Relaxed structures: Re(0001) on Mo2C(111) (ζ-Fe2N structure)

The metal film is strained to fit the substrate, and the learned potential PET-MAD placed it. DFT then relaxed the substrate's upper half and the film's two nearest planes, with the rest of the film rigid.

The substrate's slab alone (24 C and 48 Mo atoms), relaxed in r2SCAN+rVV10:
72
Lattice="3.8483 6.9775 0 -10.1912 6.9775 0 0 0 27.8445" pbc="T T F"
Mo -7.443 7.814 5.5
Mo -0.423 7.814 5.5
C -2.832 2.102 6.064
C -4.445 5.329 6.086
C 2.575 5.329 6.086
Mo -4.638 7.441 6.064
Mo 2.382 7.441 6.064
C -6.003 9.079 6.064
Mo -2.413 5.487 6.278
Mo -5.585 12.465 6.278
Mo -6.471 5.262 6.609
Mo 0.549 5.262 6.609
C 0.608 3.217 6.891
Mo -4.332 3.382 6.911
C -2.564 10.195 6.891
Mo -7.503 10.36 6.911
C -7.948 6.743 7.039
C -0.928 6.743 7.039
Mo -1.437 3.144 7.264
Mo -4.608 10.121 7.264
Mo -9.464 8.181 7.472
Mo -2.444 8.181 7.472
Mo -6.464 7.887 8.03
Mo 0.555 7.887 8.03
Mo -4.332 6.031 8.271
Mo 2.688 6.031 8.271
Mo -1.433 5.739 8.809
Mo -4.605 12.717 8.809
Mo 0.778 3.809 9.06
Mo -2.394 10.787 9.06
C -1.3 3.682 9.286
C -9.906 7.17 9.286
C -2.886 7.17 9.286
C -4.472 10.659 9.286
Mo -3.379 3.549 9.51
Mo -6.55 10.526 9.51
Mo -1.112 1.666 9.886
Mo -4.284 8.643 9.886
C -4.833 4.955 10.084
C 2.187 4.955 10.084
C -6.38 8.507 10.08
C 0.64 8.507 10.08
Mo -8.471 8.344 10.326
Mo -1.451 8.344 10.326
Mo -6.247 6.443 10.542
Mo 0.773 6.443 10.542
Mo -3.374 6.126 11.071
Mo -6.545 13.104 11.071
Mo -1.236 4.291 11.323
Mo -4.407 11.268 11.323
Mo -5.257 3.983 11.906
Mo 1.763 3.983 11.906
Mo -6.258 9.029 12.103
Mo 0.762 9.029 12.103
C -6.771 5.434 12.306
C 0.249 5.434 12.306
Mo -0.192 1.814 12.451
Mo -3.364 8.792 12.451
C -8.301 8.95 12.483
C -1.281 8.95 12.483
Mo -8.248 6.905 12.749
Mo -1.228 6.905 12.749
Mo -5.283 6.684 13.075
Mo 1.736 6.684 13.075
C -1.685 3.109 13.291
Mo -3.065 4.732 13.288
C -3.254 6.839 13.262
C 3.765 6.839 13.262
C -4.857 10.086 13.291
Mo -6.236 11.71 13.288
Mo -0.244 4.371 13.855
Mo -3.416 11.349 13.855

The strained film alone (60 Re atoms), relaxed in r2SCAN+rVV10:
60
Lattice="3.8483 6.9775 0 -10.1912 6.9775 0 0 0 27.8445" pbc="T T F"
Re -0.079 1.948 16.202
Re -4.412 4.274 16.202
Re -1.604 4.274 16.202
Re 1.204 4.274 16.202
Re -8.745 6.6 16.202
Re -5.937 6.6 16.202
Re -3.129 6.6 16.202
Re -0.321 6.6 16.202
Re 2.487 6.6 16.202
Re -7.462 8.926 16.202
Re -4.654 8.926 16.202
Re -1.846 8.926 16.202
Re 0.962 8.926 16.202
Re -6.179 11.252 16.202
Re -3.371 11.252 16.202
Re -1.466 1.184 18.296
Re -2.991 3.51 18.296
Re -0.183 3.51 18.296
Re -7.324 5.836 18.296
Re -4.516 5.836 18.296
Re -1.708 5.836 18.296
Re 1.1 5.836 18.296
Re -8.849 8.162 18.296
Re -6.041 8.162 18.296
Re -3.233 8.162 18.296
Re -0.425 8.162 18.296
Re -7.566 10.488 18.296
Re -4.758 10.488 18.296
Re -1.95 10.488 18.296
Re -6.284 12.813 18.296
Re -0.092 1.952 20.593
Re -4.425 4.278 20.593
Re -1.617 4.278 20.593
Re 1.191 4.278 20.593
Re -8.758 6.603 20.593
Re -5.95 6.603 20.593
Re -3.142 6.603 20.593
Re -0.334 6.603 20.593
Re 2.474 6.603 20.593
Re -7.475 8.929 20.593
Re -4.667 8.929 20.593
Re -1.859 8.929 20.593
Re 0.949 8.929 20.593
Re -6.192 11.255 20.593
Re -3.384 11.255 20.593
Re -1.455 1.176 22.818
Re -2.98 3.502 22.818
Re -0.172 3.502 22.818
Re -7.313 5.828 22.818
Re -4.505 5.828 22.818
Re -1.698 5.828 22.818
Re 1.11 5.828 22.818
Re -8.838 8.154 22.818
Re -6.031 8.154 22.818
Re -3.223 8.154 22.818
Re -0.415 8.154 22.818
Re -7.556 10.48 22.818
Re -4.748 10.48 22.818
Re -1.94 10.48 22.818
Re -6.273 12.806 22.818
